Relaxed structures: Si0.5625Ge0.4375/Si0.15625Ge0.84375 on Si0.5Ge0.5(001)

Each layer is strained to the substrate's lattice, and an alloy is one quasirandom cell.

A superlattice of the two layers (Ge59Si37), relaxed in r2SCAN:
96
Lattice="7.8362 0 0 0 7.8362 0 0 0 33.5175" pbc="T T T"
Si 3.927 0.028 0.714
Si 7.829 0.009 0.729
Ge 0.016 3.908 0.723
Ge 3.903 3.889 0.695
Si 1.961 7.826 2.04
Si 5.877 0.01 2.071
Si 1.964 3.927 2.096
Ge 5.874 3.905 2.141
Si 1.943 5.893 3.407
Si 5.894 5.923 3.44
Ge 1.961 1.942 3.451
Si 5.877 1.909 3.484
Si 3.935 1.918 4.827
Si 7.821 1.921 4.821
Si 0.005 5.916 4.773
Ge 3.914 5.916 4.797
Ge 7.829 3.929 6.142
Si 3.898 0.019 6.206
Ge 3.928 3.894 6.18
Si 0.023 7.825 6.17
Si 1.952 7.817 7.534
Ge 5.887 0.002 7.562
Ge 1.95 3.937 7.59
Ge 5.889 3.915 7.621
Si 1.958 5.923 8.929
Ge 1.928 1.911 8.957
Si 5.907 1.94 8.987
Si 5.878 5.894 8.958
Ge 0.004 5.919 10.322
Ge 3.914 5.919 10.324
Ge 3.936 1.921 10.358
Si 7.819 1.919 10.354
Si 7.829 0.02 11.742
Ge 0.024 3.897 11.703
Ge 3.892 3.931 11.744
Si 3.923 7.826 11.77
Si 5.885 0 13.102
Si 1.942 3.939 13.123
Ge 5.892 3.919 13.142
Si 1.95 7.817 13.077
Ge 1.955 1.947 14.468
Si 5.88 1.922 14.486
Si 1.92 5.891 14.453
Si 5.913 5.914 14.472
Si 3.939 1.949 15.825
Si 7.813 1.924 15.839
Ge 3.918 5.889 15.804
Si 7.834 5.913 15.843
Ge 3.92 0.027 17.233
Si 7.831 0.01 17.21
Ge 3.928 3.893 17.21
Ge 7.824 3.91 17.189
Ge 1.924 0.012 18.621
Ge 5.91 0.032 18.644
Ge 1.951 3.907 18.624
Ge 5.883 3.887 18.66
Ge 1.943 5.878 20.041
Ge 1.967 1.959 20.077
Si 5.87 1.957 20.074
Ge 5.892 5.881 20.051
Si 3.944 1.957 21.432
Ge 7.808 1.961 21.494
Ge 0.001 5.876 21.51
Ge 3.916 5.88 21.451
Ge 3.922 0.032 22.851
Si 7.834 0.004 22.878
Ge 3.922 3.888 22.853
Si 7.833 3.915 22.88
Ge 1.935 0.008 24.27
Ge 5.902 0.003 24.275
Ge 1.931 3.911 24.275
Ge 5.906 3.916 24.279
Ge 1.945 1.958 25.717
Ge 5.891 1.958 25.716
Ge 1.949 5.88 25.713
Ge 5.887 5.879 25.712
Ge 3.918 1.962 27.128
Ge 3.923 5.874 27.134
Ge -0.001 1.935 27.172
Ge 7.831 5.901 27.179
Ge 3.924 0.004 28.558
Si 7.829 0.009 28.578
Ge 3.922 3.914 28.574
Ge 7.831 3.909 28.594
Ge 1.938 0.004 29.961
Ge 5.897 0.033 29.991
Ge 1.966 3.913 30.014
Ge 5.869 3.884 30.034
Ge 1.986 1.939 31.433
Si 5.852 1.944 31.439
Ge 1.956 5.896 31.415
Ge 5.88 5.89 31.411
Si 3.941 1.923 32.825
Ge 7.813 1.928 32.821
Ge 3.922 5.914 32.842
Ge 7.832 5.906 32.851
